Relaxed structures from a DFT study of WSi2 (I4/mmm); C11b structure, in compression along [110]

They can include metastable forms, forms that only their symmetry keeps from distorting, and reference structures, such as a clean host or a free molecule. Many lattices were held, and may come from another functional.

The crystal (WSi2), relaxed in r2SCAN with its compressive strain held at 0.8% and its other strains free:
{"group": "Fmmm", "cell": {"a": 4.504, "b": 4.545, "c": 7.81}, "sites": [["Si", "8i", 0, 0, 0.3348], ["W", "4a", 0, 0, 0]]}

The crystal (WSi2), relaxed in r2SCAN with its compressive strain held at 2% and its other strains free:
{"group": "Fmmm", "cell": {"a": 4.45, "b": 4.55, "c": 7.826}, "sites": [["Si", "8i", 0, 0, 0.3346], ["W", "4a", 0, 0, 0]]}

The crystal (WSi2), relaxed in r2SCAN with its compressive strain held at 4% and its other strains free:
{"group": "Fmmm", "cell": {"a": 4.359, "b": 4.561, "c": 7.857}, "sites": [["Si", "8i", 0, 0, 0.3343], ["W", "4a", 0, 0, 0]]}

The crystal (WSi2), relaxed in r2SCAN with its compressive strain held at 6% and its other strains free:
{"group": "Fmmm", "cell": {"a": 4.268, "b": 4.572, "c": 7.896}, "sites": [["Si", "8i", 0, 0, 0.3338], ["W", "4a", 0, 0, 0]]}

The crystal (WSi2), relaxed in r2SCAN with its compressive strain held at 8% and its other strains free:
{"group": "Fmmm", "cell": {"a": 4.177, "b": 4.583, "c": 7.944}, "sites": [["Si", "8i", 0, 0, 0.3332], ["W", "4a", 0, 0, 0]]}

The crystal (WSi2), relaxed in r2SCAN with its compressive strain held at 10% and its other strains free:
{"group": "Fmmm", "cell": {"a": 4.086, "b": 4.593, "c": 8.007}, "sites": [["Si", "8i", 0, 0, 0.3324], ["W", "4a", 0, 0, 0]]}

The crystal (WSi2), relaxed in r2SCAN with its compressive strain held at 12% and its other strains free:
{"group": "Fmmm", "cell": {"a": 3.996, "b": 4.606, "c": 8.086}, "sites": [["Si", "8i", 0, 0, 0.3317], ["W", "4a", 0, 0, 0]]}

The crystal (WSi2), relaxed in r2SCAN with its compressive strain held at 14% and its other strains free:
{"group": "Fmmm", "cell": {"a": 3.905, "b": 4.622, "c": 8.185}, "sites": [["Si", "8i", 0, 0, 0.3307], ["W", "4a", 0, 0, 0]]}

The crystal (WSi2), relaxed in r2SCAN with its compressive strain held at 16% and its other strains free:
{"group": "Fmmm", "cell": {"a": 3.814, "b": 4.642, "c": 8.318}, "sites": [["Si", "8i", 0, 0, 0.3297], ["W", "4a", 0, 0, 0]]}

The crystal (WSi2), relaxed in r2SCAN with its compressive strain held at 20% and its other strains free:
{"group": "Fmmm", "cell": {"a": 3.632, "b": 4.706, "c": 8.884}, "sites": [["Si", "8i", 0, 0, 0.3277], ["W", "4a", 0, 0, 0]]}

The crystal (WSi2), relaxed in r2SCAN with its compressive strain held at 19% and its other strains free:
{"group": "Fmmm", "cell": {"a": 3.678, "b": 4.686, "c": 8.683}, "sites": [["Si", "8i", 0, 0, 0.3281], ["W", "4a", 0, 0, 0]]}

The crystal (WSi2), relaxed in r2SCAN with its compressive strain held at 18% and its other strains free:
{"group": "Fmmm", "cell": {"a": 3.723, "b": 4.668, "c": 8.547}, "sites": [["Si", "8i", 0, 0, 0.3286], ["W", "4a", 0, 0, 0]]}

The crystal (WSi2), relaxed in r2SCAN with its compressive strain held at 17.41% and its other strains free:
{"group": "Fmmm", "cell": {"a": 3.75, "b": 4.662, "c": 8.479}, "sites": [["Si", "8i", 0, 0, 0.3289], ["W", "4a", 0, 0, 0]]}

The crystal (WSi2), relaxed in PBEsol with its compressive strain held at 0.8% and its other strains free:
{"group": "Fmmm", "cell": {"a": 4.494, "b": 4.535, "c": 7.826}, "sites": [["Si", "8i", 0, 0, 0.3345], ["W", "4a", 0, 0, 0]]}

The crystal (WSi2), relaxed in PBEsol with its compressive strain held at 2% and its other strains free:
{"group": "Fmmm", "cell": {"a": 4.44, "b": 4.541, "c": 7.844}, "sites": [["Si", "8i", 0, 0, 0.3343], ["W", "4a", 0, 0, 0]]}

The crystal (WSi2), relaxed in PBEsol with its compressive strain held at 4% and its other strains free:
{"group": "Fmmm", "cell": {"a": 4.349, "b": 4.551, "c": 7.877}, "sites": [["Si", "8i", 0, 0, 0.334], ["W", "4a", 0, 0, 0]]}

The crystal (WSi2), relaxed in PBEsol with its compressive strain held at 6% and its other strains free:
{"group": "Fmmm", "cell": {"a": 4.259, "b": 4.562, "c": 7.92}, "sites": [["Si", "8i", 0, 0, 0.3335], ["W", "4a", 0, 0, 0]]}

The crystal (WSi2), relaxed in PBEsol with its compressive strain held at 8% and its other strains free:
{"group": "Fmmm", "cell": {"a": 4.168, "b": 4.574, "c": 7.974}, "sites": [["Si", "8i", 0, 0, 0.3329], ["W", "4a", 0, 0, 0]]}

The crystal (WSi2), relaxed in PBEsol with its compressive strain held at 10% and its other strains free:
{"group": "Fmmm", "cell": {"a": 4.077, "b": 4.584, "c": 8.042}, "sites": [["Si", "8i", 0, 0, 0.3323], ["W", "4a", 0, 0, 0]]}

The crystal (WSi2), relaxed in PBEsol with its compressive strain held at 12% and its other strains free:
{"group": "Fmmm", "cell": {"a": 3.987, "b": 4.599, "c": 8.124}, "sites": [["Si", "8i", 0, 0, 0.3316], ["W", "4a", 0, 0, 0]]}

The crystal (WSi2), relaxed in PBEsol with its compressive strain held at 14% and its other strains free:
{"group": "Fmmm", "cell": {"a": 3.896, "b": 4.615, "c": 8.233}, "sites": [["Si", "8i", 0, 0, 0.3306], ["W", "4a", 0, 0, 0]]}

The crystal (WSi2), relaxed in PBEsol with its compressive strain held at 16% and its other strains free:
{"group": "Fmmm", "cell": {"a": 3.805, "b": 4.634, "c": 8.385}, "sites": [["Si", "8i", 0, 0, 0.3296], ["W", "4a", 0, 0, 0]]}

The crystal (WSi2), relaxed in PBEsol with its compressive strain held at 19% and its other strains free:
{"group": "Fmmm", "cell": {"a": 3.67, "b": 4.673, "c": 8.797}, "sites": [["Si", "8i", 0, 0, 0.3285], ["W", "4a", 0, 0, 0]]}

The crystal (WSi2), relaxed in PBEsol with its compressive strain held at 18.5% and its other strains free:
{"group": "Fmmm", "cell": {"a": 3.692, "b": 4.666, "c": 8.716}, "sites": [["Si", "8i", 0, 0, 0.3287], ["W", "4a", 0, 0, 0]]}

The crystal (WSi2), relaxed in PBEsol with its compressive strain held at 18% and its other strains free:
{"group": "Fmmm", "cell": {"a": 3.715, "b": 4.657, "c": 8.642}, "sites": [["Si", "8i", 0, 0, 0.3289], ["W", "4a", 0, 0, 0]]}

The crystal (WSi2), relaxed in PBEsol with its compressive strain held at 17.1% and its other strains free:
{"group": "Fmmm", "cell": {"a": 3.756, "b": 4.649, "c": 8.523}, "sites": [["Si", "8i", 0, 0, 0.3292], ["W", "4a", 0, 0, 0]]}

The crystal (WSi2), relaxed in PBEsol with its compressive strain held at 17.58% and its other strains free:
{"group": "Fmmm", "cell": {"a": 3.734, "b": 4.655, "c": 8.584}, "sites": [["Si", "8i", 0, 0, 0.329], ["W", "4a", 0, 0, 0]]}

The crystal (WSi2), relaxed in RPBE with its compressive strain held at 0.8% and its other strains free:
{"group": "Fmmm", "cell": {"a": 4.547, "b": 4.588, "c": 7.9}, "sites": [["Si", "8i", 0, 0, 0.3344], ["W", "4a", 0, 0, 0]]}

The crystal (WSi2), relaxed in RPBE with its compressive strain held at 2% and its other strains free:
{"group": "Fmmm", "cell": {"a": 4.492, "b": 4.594, "c": 7.917}, "sites": [["Si", "8i", 0, 0, 0.3343], ["W", "4a", 0, 0, 0]]}

The crystal (WSi2), relaxed in RPBE with its compressive strain held at 4% and its other strains free:
{"group": "Fmmm", "cell": {"a": 4.4, "b": 4.605, "c": 7.949}, "sites": [["Si", "8i", 0, 0, 0.3339], ["W", "4a", 0, 0, 0]]}

The crystal (WSi2), relaxed in RPBE with its compressive strain held at 6% and its other strains free:
{"group": "Fmmm", "cell": {"a": 4.308, "b": 4.617, "c": 7.991}, "sites": [["Si", "8i", 0, 0, 0.3334], ["W", "4a", 0, 0, 0]]}

The crystal (WSi2), relaxed in RPBE with its compressive strain held at 8% and its other strains free:
{"group": "Fmmm", "cell": {"a": 4.217, "b": 4.629, "c": 8.045}, "sites": [["Si", "8i", 0, 0, 0.3328], ["W", "4a", 0, 0, 0]]}

The crystal (WSi2), relaxed in RPBE with its compressive strain held at 10% and its other strains free:
{"group": "Fmmm", "cell": {"a": 4.125, "b": 4.641, "c": 8.111}, "sites": [["Si", "8i", 0, 0, 0.3321], ["W", "4a", 0, 0, 0]]}

The crystal (WSi2), relaxed in RPBE with its compressive strain held at 12% and its other strains free:
{"group": "Fmmm", "cell": {"a": 4.033, "b": 4.656, "c": 8.193}, "sites": [["Si", "8i", 0, 0, 0.3313], ["W", "4a", 0, 0, 0]]}

The crystal (WSi2), relaxed in RPBE with its compressive strain held at 14% and its other strains free:
{"group": "Fmmm", "cell": {"a": 3.942, "b": 4.674, "c": 8.301}, "sites": [["Si", "8i", 0, 0, 0.3303], ["W", "4a", 0, 0, 0]]}

The crystal (WSi2), relaxed in RPBE with its compressive strain held at 16% and its other strains free:
{"group": "Fmmm", "cell": {"a": 3.85, "b": 4.694, "c": 8.452}, "sites": [["Si", "8i", 0, 0, 0.3292], ["W", "4a", 0, 0, 0]]}

The crystal (WSi2), relaxed in RPBE with its compressive strain held at 19% and its other strains free:
{"group": "Fmmm", "cell": {"a": 3.712, "b": 4.744, "c": 8.858}, "sites": [["Si", "8i", 0, 0, 0.328], ["W", "4a", 0, 0, 0]]}

The crystal (WSi2), relaxed in RPBE with its compressive strain held at 18.5% and its other strains free:
{"group": "Fmmm", "cell": {"a": 3.735, "b": 4.735, "c": 8.778}, "sites": [["Si", "8i", 0, 0, 0.3282], ["W", "4a", 0, 0, 0]]}

The crystal (WSi2), relaxed in RPBE with its compressive strain held at 18% and its other strains free:
{"group": "Fmmm", "cell": {"a": 3.758, "b": 4.724, "c": 8.705}, "sites": [["Si", "8i", 0, 0, 0.3284], ["W", "4a", 0, 0, 0]]}

The crystal (WSi2), relaxed in RPBE with its compressive strain held at 17.15% and its other strains free:
{"group": "Fmmm", "cell": {"a": 3.797, "b": 4.714, "c": 8.595}, "sites": [["Si", "8i", 0, 0, 0.3288], ["W", "4a", 0, 0, 0]]}

The crystal (WSi2), relaxed in RPBE with its compressive strain held at 17.64% and its other strains free:
{"group": "Fmmm", "cell": {"a": 3.775, "b": 4.722, "c": 8.656}, "sites": [["Si", "8i", 0, 0, 0.3286], ["W", "4a", 0, 0, 0]]}
